Relaxed structures: Fm-3m Rb2SnCl6(110) on F-43m GaAs(110)

1 cell of Rb2SnCl6(110) on 3 of GaAs(110), with [1-10] along [1-1-2]; the film is strained by −2.4% and −2.4% in the plane and +2.0% along its normal. The learned potential PET-MAD placed the film on the substrate, for up to three pairs of terminations. DFT then relaxed up to 6 Å on each side of the interface, with the rest of the substrate held and the rest of the film rigid, and the same atoms of each slab alone.

The interface (36 As, 36 Cl, 36 Ga, 12 Rb and 6 Sn atoms), relaxed in r2SCAN+rVV10:
126
Lattice="3.9949 5.6497 0 -7.9899 5.6497 0 0 0 60.48" pbc="T T F"
As -0.008 1.229 7.253
As -4.003 6.878 7.253
As -0.008 6.878 7.253
Ga -2.005 2.421 7.922
Ga -6 8.071 7.922
Ga -2.005 8.071 7.922
Ga -0.001 0.015 9.406
Ga -3.996 5.665 9.406
Ga -0.001 5.665 9.406
As -5.995 4.246 9.506
As -2 4.246 9.506
As 1.995 4.246 9.506
As -0.001 1.387 11.472
Ga -1.998 2.811 11.503
As -3.996 7.037 11.472
As -0.001 7.037 11.472
Ga -5.993 8.46 11.503
Ga -1.998 8.46 11.503
Ga 0 0 13.485
As -5.992 4.237 13.485
As -1.998 4.237 13.485
As 1.998 4.237 13.485
Ga -3.995 5.65 13.485
Ga 0 5.65 13.485
As 0 1.412 15.483
Ga -1.998 2.825 15.483
Ga 1.998 2.825 15.483
As -3.995 7.062 15.483
As 0 7.062 15.483
Ga -1.998 8.475 15.483
Ga 0 0 17.48
As -5.992 4.237 17.48
As -1.998 4.237 17.48
As 1.998 4.237 17.48
Ga -3.995 5.65 17.48
Ga 0 5.65 17.48
As 0 1.412 19.478
Ga -1.998 2.825 19.478
Ga 1.998 2.825 19.478
As -3.995 7.062 19.478
As 0 7.062 19.478
Ga -1.998 8.475 19.478
Ga 0 0 21.475
As -5.992 4.237 21.475
As -1.998 4.237 21.475
As 1.998 4.237 21.475
Ga -3.995 5.65 21.475
Ga 0 5.65 21.475
As 0 1.412 23.473
Ga -1.998 2.825 23.473
Ga 1.998 2.825 23.473
As -3.995 7.062 23.473
As 0 7.062 23.473
Ga -1.998 8.475 23.473
As -6.003 4.279 25.399
As -1.992 4.213 25.511
As 1.991 4.202 25.505
Ga 0.01 5.638 25.457
Ga -3.977 5.655 25.477
Ga 3.957 5.663 25.482
Ga -2.01 8.443 27.298
As 0.018 7.085 27.444
As 0.008 1.386 27.511
As -4.015 7.085 27.472
Ga -1.97 2.869 27.598
Ga 1.975 2.868 27.593
Ga -0.047 5.288 29.068
As -5.992 4.333 29.176
Ga -3.834 5.552 29.367
Ga 3.774 5.549 29.465
As 1.911 4.047 29.739
As -1.988 4.054 29.766
Cl -1.585 8.285 30.587
Cl -0.173 1.095 31.368
Cl -4.3 6.5 31.424
Sn -6.051 4.355 33.197
Rb 1.91 2.919 33.308
Cl -3.978 2.979 33.537
Rb -2.031 5.743 33.631
Cl -5.247 5.866 35.05
Cl -3.195 8.616 35.013
Cl -0.908 2.833 35.232
Cl 1.058 5.645 35.228
Rb -4.118 2.96 36.907
Cl -1.972 5.674 36.927
Sn 0.027 4.268 36.996
Cl 2 2.888 37.084
Rb -7.958 5.668 37.076
Cl -1.01 2.905 38.725
Cl 0.963 5.703 38.725
Cl -5.027 5.701 38.858
Cl -3.009 8.556 38.858
Cl -0.007 0.067 40.598
Cl -4.032 2.893 40.599
Rb 1.957 2.907 40.6
Sn -6.016 4.304 40.599
Rb -2.005 5.705 40.6
Cl -5.029 5.703 42.34
Cl -3.008 8.555 42.34
Cl -1.012 2.907 42.473
Cl 0.966 5.701 42.473
Rb -0.008 0.055 44.216
Rb -4.035 2.907 44.215
Cl 1.96 2.893 44.215
Sn -0.023 4.304 44.215
Cl -2.005 5.716 44.213
Cl -1.01 2.905 45.955
Cl 0.963 5.703 45.955
Cl -5.027 5.701 46.089
Cl -3.009 8.556 46.088
Cl -0.014 0.063 47.821
Cl -4.028 2.896 47.82
Rb 1.936 2.919 47.842
Sn -6.016 4.304 47.82
Rb -1.984 5.692 47.84
Cl -5.034 5.692 49.58
Cl -3.002 8.565 49.581
Cl -0.991 2.934 49.718
Cl 0.947 5.67 49.713
Rb -0.116 0.135 51.312
Rb -3.927 2.827 51.299
Cl 1.978 2.886 51.472
Sn -0.023 4.303 51.542
Cl -2.021 5.718 51.463
Cl -1.044 2.867 53.178
Cl 0.99 5.749 53.176

The strained slab of Fm-3m Rb2SnCl6(110) alone (36 Cl, 12 Rb and 6 Sn atoms), relaxed in r2SCAN+rVV10:
54
Lattice="3.9949 5.6497 0 -7.9899 5.6497 0 0 0 34.56" pbc="T T F"
Cl -5.001 5.758 6.525
Cl -3.054 8.512 6.524
Cl -0.033 0.073 8.245
Cl -4.024 2.895 8.24
Sn -6.023 4.309 8.151
Rb -2.127 5.791 8.391
Rb -5.925 8.477 8.396
Cl -5.054 5.677 9.984
Cl -2.996 8.588 9.983
Cl -1.015 2.917 10.112
Cl 0.953 5.702 10.112
Rb 0.012 0.043 11.839
Rb -4.068 2.926 11.839
Cl 1.958 2.904 11.868
Sn -0.031 4.309 11.864
Cl -2.019 5.714 11.868
Cl -1.017 2.91 13.598
Cl 0.956 5.708 13.598
Cl -5.034 5.706 13.731
Cl -3.017 8.562 13.731
Cl -0.015 0.072 15.471
Cl -4.039 2.898 15.472
Rb 1.95 2.912 15.472
Sn -6.023 4.309 15.472
Rb -2.012 5.71 15.473
Cl -5.036 5.708 17.213
Cl -3.015 8.56 17.213
Cl -1.019 2.912 17.346
Cl 0.959 5.706 17.346
Rb -0.015 0.06 19.089
Rb -4.042 2.912 19.088
Cl 1.953 2.898 19.087
Sn -0.03 4.309 19.088
Cl -2.012 5.722 19.086
Cl -1.017 2.91 20.828
Cl 0.956 5.708 20.828
Cl -5.034 5.706 20.962
Cl -3.017 8.562 20.961
Cl -0.022 0.068 22.694
Cl -4.035 2.901 22.693
Rb 1.929 2.924 22.715
Sn -6.023 4.309 22.693
Rb -1.991 5.697 22.713
Cl -5.041 5.697 24.453
Cl -3.01 8.57 24.454
Cl -0.998 2.94 24.591
Cl 0.94 5.675 24.586
Rb -0.123 0.14 26.185
Rb -3.934 2.832 26.172
Cl 1.971 2.892 26.345
Cl -2.029 5.723 26.336
Sn -0.03 4.308 26.415
Cl 0.983 5.755 28.049
Cl -1.051 2.872 28.051
